Relaxed structures from a DFT study of Ti on Pt's site at the intrinsic stacking fault on (111) in Pt (Fm-3m)

They can include metastable forms and reference structures, such as a clean host or a free molecule. Learned potentials proposed many of the starting structures, and made any amorphous part.

A guest at one site (Pt131Ti), relaxed in r2SCAN:
132
Lattice="8.3613 -4.8274 0 0 9.6548 0 0 0 25.1164" pbc="T T T"
Pt 5.576 -3.219 2.235
Pt 4.178 -0.803 2.24
Pt 6.969 -0.806 2.235
Pt 5.572 1.608 2.235
Pt 1.394 4.019 2.24
Pt 4.179 4.022 2.235
Pt 6.971 4.025 2.24
Pt 0 6.439 2.235
Pt 2.787 6.439 2.235
Pt 1.394 -0.802 2.251
Pt 0.002 1.608 2.251
Pt 2.785 1.608 2.251
Pt 6.971 -4.021 4.527
Pt 2.784 -1.607 4.527
Pt 5.568 -1.605 4.503
Pt 4.177 0.806 4.527
Pt 6.968 0.805 4.509
Pt 0 3.214 4.527
Pt 2.787 3.214 4.527
Pt 5.581 3.222 4.503
Pt 1.394 5.624 4.503
Pt 4.181 5.632 4.509
Pt 0.003 8.048 4.527
Pt 1.394 0.805 4.552
Pt 4.188 -2.415 6.785
Pt 6.97 -2.415 6.791
Pt 0 0 6.834
Pt 2.787 0 6.834
Pt 5.579 -0.006 6.785
Pt 1.394 2.413 6.834
Pt 4.178 2.412 6.791
Pt 6.961 2.412 6.785
Pt 0.002 4.834 6.785
Pt 2.785 4.834 6.785
Pt 5.57 4.822 6.785
Pt 1.394 7.244 6.791
Pt 1.394 -0.775 9.132
Pt 4.206 -0.819 9.062
Pt 6.992 -0.813 9.056
Pt 0.026 1.594 9.132
Pt 2.761 1.594 9.132
Pt 5.555 1.592 9.056
Pt 8.356 1.634 9.056
Pt 4.156 4.015 9.056
Pt 6.943 4.008 9.062
Pt 1.394 4.052 9.062
Pt 5.594 6.42 9.056
Pt 2.792 6.462 9.056
Pt 5.586 -1.616 11.347
Pt 6.968 0.805 11.337
Pt 5.562 3.211 11.347
Pt 1.394 5.646 11.347
Pt 4.181 5.632 11.337
Pt 7.008 -4.032 11.361
Pt 2.775 -1.569 11.361
Ti 1.394 0.805 11.394
Pt 4.14 0.795 11.361
Pt 0.029 3.188 11.361
Pt 2.758 3.188 11.361
Pt 0.012 8.086 11.361
Pt 1.394 -0.803 13.633
Pt 0.001 1.609 13.633
Pt 2.786 1.609 13.633
Pt 4.191 -0.81 13.682
Pt 6.972 -0.802 13.673
Pt 5.574 1.604 13.673
Pt 8.357 1.612 13.673
Pt 1.394 4.034 13.682
Pt 4.176 4.026 13.673
Pt 6.958 4.017 13.682
Pt 2.792 6.439 13.673
Pt 5.574 6.431 13.673
Pt 6.971 -4.025 15.974
Pt 2.787 -1.605 15.974
Pt 5.577 -1.611 15.978
Pt 1.394 0.805 15.954
Pt 4.177 0.803 15.974
Pt 6.968 0.805 15.981
Pt 0.003 3.216 15.974
Pt 2.784 3.216 15.974
Pt 5.571 3.217 15.978
Pt 1.394 5.635 15.978
Pt 4.181 5.632 15.981
Pt 0 8.05 15.974
Pt 6.97 -2.415 18.243
Pt 0 0 18.241
Pt 2.787 0 18.241
Pt 1.394 2.414 18.241
Pt 4.178 2.412 18.243
Pt 1.394 7.244 18.243
Pt 4.184 -2.415 18.251
Pt 5.577 -0.003 18.251
Pt 6.964 2.413 18.251
Pt 0.001 4.831 18.251
Pt 2.786 4.831 18.251
Pt 5.572 4.825 18.251
Pt 5.577 -3.22 20.522
Pt 1.394 -0.803 20.518
Pt 4.181 -0.805 20.522
Pt 6.97 -0.806 20.522
Pt 0.002 1.608 20.518
Pt 2.786 1.608 20.518
Pt 5.571 1.608 20.522
Pt 1.394 4.023 20.522
Pt 4.178 4.021 20.522
Pt 6.967 4.023 20.522
Pt 0 6.44 20.522
Pt 2.787 6.44 20.522
Pt 6.969 -4.024 22.8
Pt 2.787 -1.607 22.8
Pt 5.575 -1.61 22.799
Pt 1.394 0.805 22.805
Pt 4.179 0.804 22.8
Pt 6.968 0.805 22.798
Pt 0.001 3.217 22.8
Pt 2.786 3.217 22.8
Pt 5.573 3.218 22.799
Pt 1.394 5.633 22.799
Pt 4.181 5.632 22.798
Pt 0 8.047 22.8
Pt 4.181 -2.414 25.075
Pt 6.969 -2.414 25.078
Pt 0 0 25.085
Pt 2.787 0 25.085
Pt 5.574 0 25.075
Pt 1.394 2.414 25.085
Pt 4.18 2.413 25.078
Pt 6.967 2.414 25.075
Pt 0 4.828 25.075
Pt 2.787 4.828 25.075
Pt 5.574 4.827 25.075
Pt 1.394 7.242 25.078

A guest at one site (Pt131Ti), relaxed in r2SCAN:
132
Lattice="8.3613 -4.8274 0 0 9.6548 0 0 0 25.1164" pbc="T T T"
Pt 5.574 -3.218 2.234
Pt 1.397 -0.803 2.247
Pt 4.177 -0.803 2.247
Pt 6.961 -0.801 2.226
Pt 0.003 1.611 2.247
Pt 5.571 1.611 2.247
Pt 1.393 4.019 2.247
Pt 4.181 4.019 2.247
Pt 6.974 4.027 2.226
Pt 0 6.437 2.234
Pt 2.787 6.429 2.226
Pt 2.787 1.609 2.269
Pt 5.581 -1.611 4.514
Pt 8.36 -1.608 4.516
Pt 6.973 0.8 4.514
Pt 5.575 3.219 4.516
Pt 8.354 3.216 4.514
Pt 1.395 5.639 4.514
Pt 4.179 5.639 4.514
Pt 6.962 5.627 4.514
Pt 2.787 8.044 4.516
Pt 1.393 0.804 4.552
Pt 4.182 0.804 4.552
Pt 2.787 3.219 4.552
Pt 4.186 -2.384 6.794
Pt 6.991 -2.433 6.794
Pt 2.787 0.033 6.847
Pt 5.6 -0.015 6.791
Pt 1.422 2.397 6.847
Pt 4.152 2.397 6.847
Pt 6.945 2.395 6.794
Pt 0.028 4.817 6.794
Pt 5.546 4.817 6.794
Pt 8.336 4.813 6.791
Pt 2.787 4.857 6.791
Pt 1.389 7.271 6.794
Pt 5.574 -3.218 9.041
Pt 6.978 -0.81 9.048
Pt 6.958 4.017 9.048
Pt 0 6.437 9.041
Pt 2.787 6.448 9.048
Pt 1.411 -0.764 9.061
Pt 4.163 -0.764 9.061
Pt 0.044 1.604 9.061
Ti 2.787 1.609 9.11
Pt 5.53 1.604 9.061
Pt 1.42 3.987 9.061
Pt 4.154 3.987 9.061
Pt 6.974 -4.012 11.337
Pt 5.561 -1.609 11.337
Pt 1.399 0.807 11.324
Pt 4.176 0.807 11.324
Pt 6.961 0.815 11.337
Pt 2.787 3.213 11.324
Pt 1.387 5.621 11.337
Pt 4.187 5.621 11.337
Pt 0.013 8.046 11.337
Pt 8.346 -1.6 11.358
Pt 5.589 3.227 11.358
Pt 2.787 8.028 11.358
Pt 5.574 -3.218 13.672
Pt 8.359 -3.215 13.682
Pt 4.179 -0.808 13.682
Pt 6.963 -0.802 13.676
Pt 2.787 1.609 13.668
Pt 5.577 1.612 13.682
Pt 1.39 4.024 13.682
Pt 4.184 4.024 13.682
Pt 6.972 4.025 13.676
Pt 0 6.437 13.672
Pt 2.787 6.432 13.676
Pt 1.395 8.847 13.682
Pt 6.969 -4.022 15.978
Pt 5.573 -1.608 15.978
Pt 8.359 -1.608 15.985
Pt 1.396 0.806 15.978
Pt 4.179 0.806 15.978
Pt 6.966 0.805 15.978
Pt 2.787 3.216 15.978
Pt 5.576 3.219 15.985
Pt 1.394 5.63 15.978
Pt 4.181 5.63 15.978
Pt 0.002 8.047 15.978
Pt 2.787 8.043 15.985
Pt 4.181 -2.414 18.248
Pt 6.967 -2.414 18.248
Pt 0 0 18.25
Pt 2.787 0.001 18.249
Pt 5.574 0 18.25
Pt 1.394 2.413 18.249
Pt 4.18 2.413 18.249
Pt 6.968 2.414 18.248
Pt 0 4.828 18.248
Pt 2.787 4.828 18.25
Pt 5.574 4.828 18.248
Pt 1.393 7.241 18.248
Pt 5.574 -3.218 20.518
Pt 1.393 -0.803 20.524
Pt 4.181 -0.803 20.524
Pt 6.97 -0.806 20.521
Pt 0.001 1.608 20.524
Pt 2.787 1.609 20.528
Pt 5.573 1.608 20.524
Pt 1.395 4.023 20.524
Pt 4.179 4.023 20.524
Pt 6.966 4.022 20.521
Pt 0 6.437 20.518
Pt 2.787 6.439 20.521
Pt 2.787 -1.608 22.8
Pt 5.575 -1.609 22.798
Pt 1.393 0.804 22.809
Pt 4.181 0.804 22.809
Pt 6.968 0.804 22.798
Pt 0.001 3.218 22.8
Pt 2.787 3.219 22.809
Pt 5.573 3.218 22.8
Pt 8.36 3.218 22.798
Pt 1.394 5.633 22.798
Pt 4.18 5.633 22.798
Pt 6.967 5.631 22.798
Pt 4.181 -2.412 25.074
Pt 6.969 -2.415 25.074
Pt 0.002 0.001 25.079
Pt 2.787 0.002 25.088
Pt 5.573 0.001 25.079
Pt 1.395 2.413 25.088
Pt 4.179 2.413 25.088
Pt 6.967 2.412 25.074
Pt 0.002 4.827 25.074
Pt 2.787 4.826 25.079
Pt 5.572 4.827 25.074
Pt 1.393 7.243 25.074

A guest at one site (Pt131Ti), relaxed in r2SCAN:
132
Lattice="8.3613 -4.8274 0 0 9.6548 0 0 0 25.1164" pbc="T T T"
Pt 5.569 -3.215 2.237
Pt 4.185 -0.807 2.238
Pt 6.968 -0.8 2.238
Pt 2.792 1.612 2.237
Pt 5.57 1.607 2.238
Pt 1.393 4.028 2.238
Pt 4.176 4.02 2.238
Pt 0 6.431 2.237
Pt 2.792 6.434 2.238
Pt 1.395 -0.805 2.268
Pt 0 1.611 2.268
Pt 6.967 4.022 2.268
Pt 2.81 -1.623 4.517
Pt 5.597 -1.617 4.525
Pt 4.162 0.788 4.525
Pt 6.963 0.828 4.525
Pt 0 3.245 4.517
Pt 2.764 3.211 4.525
Pt 5.551 3.205 4.517
Pt 4.199 5.616 4.525
Pt 1.398 5.656 4.525
Pt 6.992 -4.037 4.562
Pt 1.369 0.79 4.562
Pt 0 8.074 4.562
Pt 6.99 -2.452 6.789
Pt 4.181 -2.414 6.789
Ti 0 0 6.797
Pt 2.743 0 6.789
Pt 5.574 0 6.789
Pt 1.371 2.376 6.789
Pt 4.181 2.414 6.789
Pt 6.99 2.452 6.789
Pt 0 4.828 6.789
Pt 2.787 4.827 6.789
Pt 5.618 4.827 6.789
Pt 1.372 7.28 6.789
Pt 1.369 -0.79 9.013
Pt 4.163 -0.789 9.047
Pt 6.963 -0.828 9.047
Pt 0 1.581 9.013
Pt 5.597 1.617 9.047
Pt 1.398 4 9.047
Pt 4.198 4.039 9.047
Pt 6.992 4.037 9.013
Pt 2.765 6.444 9.047
Pt 5.551 -3.205 9.055
Pt 2.81 1.622 9.055
Pt 0 6.41 9.055
Pt 6.969 -4.024 11.325
Pt 1.392 0.804 11.325
Pt 0 8.047 11.325
Pt 2.811 -1.623 11.356
Pt 5.585 -1.609 11.356
Pt 4.175 0.795 11.356
Pt 6.962 0.814 11.356
Pt 0 3.246 11.356
Pt 2.776 3.218 11.356
Pt 5.55 3.204 11.356
Pt 1.399 5.642 11.356
Pt 4.186 5.622 11.356
Pt 5.577 -3.22 13.679
Pt 1.392 -0.804 13.668
Pt 4.182 -0.805 13.691
Pt 6.968 -0.803 13.691
Pt 0 1.608 13.668
Pt 2.784 1.607 13.679
Pt 5.573 1.608 13.691
Pt 1.394 4.024 13.691
Pt 4.179 4.022 13.691
Pt 6.969 4.023 13.668
Pt 0 6.44 13.679
Pt 2.788 6.436 13.691
Pt 6.968 -4.023 15.977
Pt 2.782 -1.606 15.983
Pt 5.571 -1.61 15.986
Pt 1.393 0.804 15.977
Pt 4.181 0.807 15.986
Pt 6.97 0.803 15.986
Pt 0 3.212 15.983
Pt 2.79 3.218 15.986
Pt 5.579 3.221 15.983
Pt 1.392 5.63 15.986
Pt 4.18 5.635 15.986
Pt 0 8.046 15.977
Pt 0 0 18.25
Pt 4.18 -2.413 18.25
Pt 6.968 -2.415 18.251
Pt 2.785 0 18.251
Pt 5.574 0 18.251
Pt 1.393 2.412 18.251
Pt 4.181 2.414 18.25
Pt 6.969 2.415 18.251
Pt 0 4.827 18.25
Pt 2.787 4.827 18.251
Pt 5.576 4.828 18.251
Pt 1.393 7.242 18.251
Pt 5.575 -3.219 20.523
Pt 1.393 -0.804 20.529
Pt 4.181 -0.805 20.522
Pt 6.968 -0.804 20.522
Pt 0 1.609 20.529
Pt 2.786 1.609 20.523
Pt 5.574 1.609 20.522
Pt 1.393 4.023 20.522
Pt 4.181 4.022 20.522
Pt 6.968 4.023 20.529
Pt 0 6.437 20.523
Pt 2.787 6.437 20.522
Pt 6.969 -4.023 22.809
Pt 2.785 -1.608 22.802
Pt 5.575 -1.609 22.799
Pt 1.393 0.804 22.809
Pt 4.18 0.804 22.799
Pt 6.967 0.806 22.799
Pt 0 3.216 22.802
Pt 2.786 3.218 22.799
Pt 5.576 3.219 22.802
Pt 1.394 5.633 22.799
Pt 4.181 5.631 22.799
Pt 0 8.047 22.809
Pt 4.174 -2.41 25.067
Pt 6.967 -2.417 25.085
Pt 0 0 25.102
Pt 2.784 0.003 25.085
Pt 5.574 0 25.075
Pt 1.394 2.41 25.085
Pt 4.188 2.418 25.067
Pt 6.971 2.415 25.085
Pt 0 4.819 25.067
Pt 2.787 4.827 25.075
Pt 5.577 4.83 25.085
Pt 1.39 7.242 25.085

A guest at one site (Pt131Ti), relaxed in r2SCAN:
132
Lattice="8.3613 -4.8274 0 0 9.6548 0 0 0 25.1164" pbc="T T T"
Pt 2.787 0.028 0.009
Pt 1.418 2.4 0.009
Pt 4.156 2.4 0.009
Pt 5.574 -3.218 2.239
Pt 1.415 -0.767 2.238
Pt 4.159 -0.767 2.238
Pt 6.968 -0.804 2.238
Pt 0.043 1.609 2.238
Ti 2.787 1.609 2.238
Pt 5.531 1.609 2.238
Pt 1.415 3.985 2.238
Pt 4.159 3.985 2.238
Pt 6.968 4.023 2.238
Pt 0 6.437 2.239
Pt 2.787 6.436 2.238
Pt 6.987 -4.006 4.507
Pt 5.55 -1.601 4.507
Pt 8.337 -1.595 4.515
Pt 1.418 0.819 4.468
Pt 4.156 0.819 4.468
Pt 6.949 0.822 4.507
Pt 2.787 3.19 4.468
Pt 5.599 3.232 4.515
Pt 1.388 5.607 4.507
Pt 4.186 5.607 4.507
Pt 2.787 8.017 4.515
Pt 0.024 8.053 4.507
Pt 6.963 -2.41 6.79
Pt 2.787 -0.001 6.759
Pt 5.576 -0.001 6.789
Pt 8.355 0.002 6.79
Pt 1.393 2.414 6.759
Pt 4.182 2.414 6.759
Pt 6.973 2.418 6.79
Pt 2.787 4.83 6.789
Pt 5.58 4.83 6.79
Pt 8.359 4.826 6.789
Pt 1.394 7.235 6.79
Pt 4.18 7.235 6.79
Pt 1.393 -0.801 9.049
Pt 4.181 -0.801 9.049
Pt 0.003 1.607 9.049
Pt 2.787 1.609 9.034
Pt 5.571 1.607 9.049
Pt 1.397 4.021 9.049
Pt 4.177 4.021 9.049
Pt 5.574 -3.218 9.058
Pt 6.975 -0.809 9.067
Pt 6.96 4.019 9.067
Pt 0 6.437 9.058
Pt 2.787 6.445 9.067
Pt 1.393 0.804 11.35
Pt 4.181 0.804 11.35
Pt 2.787 3.219 11.35
Pt 2.787 -1.605 11.355
Pt 5.576 -1.609 11.357
Pt 6.969 0.803 11.357
Pt 0.003 3.216 11.355
Pt 5.571 3.216 11.355
Pt 8.359 3.218 11.357
Pt 1.394 5.634 11.357
Pt 4.18 5.634 11.357
Pt 6.966 5.63 11.357
Pt 5.574 -3.218 13.686
Pt 1.395 -0.804 13.685
Pt 4.179 -0.804 13.685
Pt 6.966 -0.803 13.686
Pt 0.001 1.61 13.685
Pt 2.787 1.609 13.685
Pt 5.573 1.61 13.685
Pt 1.393 4.021 13.685
Pt 4.181 4.021 13.685
Pt 6.97 4.024 13.686
Pt 0 6.437 13.686
Pt 2.787 6.434 13.686
Pt 6.969 -4.022 15.983
Pt 2.787 -1.609 15.984
Pt 5.573 -1.608 15.983
Pt 1.395 0.805 15.989
Pt 4.18 0.805 15.989
Pt 6.966 0.805 15.983
Pt 0 3.218 15.984
Pt 2.787 3.217 15.989
Pt 5.575 3.218 15.984
Pt 1.394 5.63 15.983
Pt 4.181 5.63 15.983
Pt 0.001 8.046 15.983
Pt 4.181 -2.412 18.249
Pt 6.969 -2.415 18.249
Pt 6.967 2.412 18.249
Pt 0.001 4.827 18.249
Pt 5.573 4.827 18.249
Pt 1.393 7.242 18.249
Pt 0.002 0.001 18.252
Pt 2.787 0.001 18.259
Pt 5.573 0.001 18.252
Pt 1.395 2.413 18.259
Pt 4.179 2.413 18.259
Pt 2.787 4.826 18.252
Pt 5.574 -3.218 20.521
Pt 1.397 -0.803 20.531
Pt 4.177 -0.803 20.531
Pt 6.961 -0.801 20.512
Pt 0.003 1.612 20.531
Pt 2.787 1.609 20.548
Pt 5.571 1.612 20.531
Pt 1.393 4.019 20.531
Pt 4.181 4.019 20.531
Pt 6.975 4.027 20.512
Pt 0 6.437 20.521
Pt 2.787 6.428 20.512
Pt 5.579 -1.611 22.8
Pt 8.358 -1.607 22.8
Pt 1.392 0.804 22.831
Pt 4.182 0.804 22.831
Pt 6.972 0.801 22.8
Pt 2.787 3.22 22.831
Pt 5.578 3.22 22.8
Pt 8.356 3.216 22.8
Pt 1.394 5.637 22.8
Pt 4.18 5.637 22.8
Pt 6.963 5.629 22.8
Pt 2.787 8.041 22.8
Pt 4.186 -2.389 25.086
Pt 6.986 -2.431 25.086
Pt 5.599 -0.014 25.079
Pt 6.949 2.397 25.086
Pt 0.024 4.82 25.086
Pt 5.55 4.82 25.086
Pt 8.337 4.813 25.079
Pt 2.787 4.855 25.079
Pt 1.388 7.266 25.086

A guest at one site (Pt131Ti), relaxed in r2SCAN:
132
Lattice="8.3613 -4.8274 0 0 9.6548 0 0 0 25.1164" pbc="T T T"
Pt 5.551 -3.205 2.238
Pt 1.369 -0.791 2.192
Pt 4.162 -0.788 2.23
Pt 6.963 -0.828 2.23
Pt 0 1.581 2.192
Pt 2.811 1.623 2.238
Pt 5.597 1.617 2.23
Pt 1.399 3.999 2.23
Pt 4.199 4.039 2.23
Pt 6.992 4.037 2.192
Pt 0 6.409 2.238
Pt 2.764 6.444 2.23
Pt 6.966 -4.022 4.487
Pt 2.79 -1.611 4.517
Pt 5.569 -1.607 4.517
Pt 1.395 0.805 4.487
Pt 4.185 0.808 4.517
Pt 6.968 0.799 4.517
Pt 0 3.222 4.517
Pt 2.792 3.221 4.517
Pt 5.571 3.216 4.517
Pt 1.393 5.626 4.517
Pt 4.176 5.635 4.517
Pt 0 8.044 4.487
Pt 4.188 -2.418 6.8
Pt 6.971 -2.415 6.782
Pt 0 0 6.765
Pt 2.784 -0.003 6.782
Pt 5.574 0 6.791
Pt 1.39 2.413 6.782
Pt 4.173 2.409 6.8
Pt 6.967 2.417 6.782
Pt 0 4.836 6.8
Pt 2.787 4.827 6.791
Pt 5.577 4.825 6.782
Pt 1.394 7.245 6.782
Pt 1.392 -0.804 9.049
Pt 0 1.608 9.049
Pt 6.969 4.024 9.049
Pt 5.577 -3.22 9.055
Pt 4.18 -0.804 9.058
Pt 6.968 -0.806 9.058
Pt 2.784 1.607 9.055
Pt 5.575 1.61 9.058
Pt 1.394 4.022 9.058
Pt 4.181 4.023 9.058
Pt 0 6.44 9.055
Pt 2.786 6.437 9.058
Pt 6.968 -4.023 11.351
Pt 2.788 -1.61 11.357
Pt 5.575 -1.609 11.355
Pt 1.393 0.804 11.351
Pt 4.18 0.804 11.355
Pt 6.967 0.806 11.355
Pt 0 3.219 11.357
Pt 2.786 3.218 11.355
Pt 5.573 3.218 11.357
Pt 1.394 5.633 11.355
Pt 4.181 5.631 11.355
Pt 0 8.046 11.351
Pt 5.573 -3.218 13.683
Pt 1.393 -0.804 13.688
Pt 4.18 -0.804 13.685
Pt 6.967 -0.806 13.685
Pt 0 1.608 13.688
Pt 2.788 1.61 13.683
Pt 5.575 1.609 13.685
Pt 1.394 4.022 13.685
Pt 4.181 4.024 13.685
Pt 6.968 4.023 13.688
Pt 0 6.435 13.683
Pt 2.786 6.437 13.685
Pt 6.969 -4.024 15.991
Pt 2.784 -1.607 15.985
Pt 5.575 -1.61 15.982
Pt 1.392 0.804 15.991
Pt 4.18 0.804 15.982
Pt 6.968 0.806 15.982
Pt 0 3.214 15.985
Pt 2.786 3.218 15.982
Pt 5.577 3.22 15.985
Pt 1.394 5.633 15.982
Pt 4.181 5.631 15.982
Pt 0 8.047 15.991
Pt 4.173 -2.409 18.24
Pt 5.574 0 18.249
Pt 4.188 2.418 18.24
Pt 0 4.819 18.24
Pt 2.787 4.827 18.249
Pt 6.967 -2.417 18.258
Pt 0 0 18.275
Pt 2.784 0.003 18.258
Pt 1.394 2.41 18.258
Pt 6.971 2.415 18.258
Pt 5.577 4.83 18.258
Pt 1.39 7.242 18.258
Pt 5.571 -3.216 20.523
Pt 4.185 -0.808 20.523
Pt 6.968 -0.799 20.523
Pt 2.79 1.611 20.523
Pt 5.569 1.607 20.523
Pt 1.393 4.028 20.523
Pt 4.176 4.019 20.523
Pt 0 6.433 20.523
Pt 2.792 6.434 20.523
Pt 1.395 -0.805 20.553
Pt 0 1.611 20.553
Pt 6.966 4.022 20.553
Pt 6.992 -4.037 22.848
Pt 2.811 -1.623 22.802
Pt 5.597 -1.617 22.81
Pt 1.369 0.791 22.848
Pt 4.162 0.788 22.81
Pt 6.963 0.828 22.81
Pt 0 3.245 22.802
Pt 2.764 3.211 22.81
Pt 5.551 3.205 22.802
Pt 4.199 5.616 22.81
Pt 1.399 5.656 22.81
Pt 0 8.073 22.848
Pt 6.99 -2.451 25.078
Pt 4.181 -2.414 25.078
Ti 0 0 25.078
Pt 2.744 0 25.078
Pt 5.574 0 25.078
Pt 1.372 2.376 25.078
Pt 4.181 2.414 25.078
Pt 6.99 2.451 25.078
Pt 0 4.827 25.078
Pt 2.787 4.827 25.078
Pt 5.618 4.827 25.078
Pt 1.372 7.279 25.078
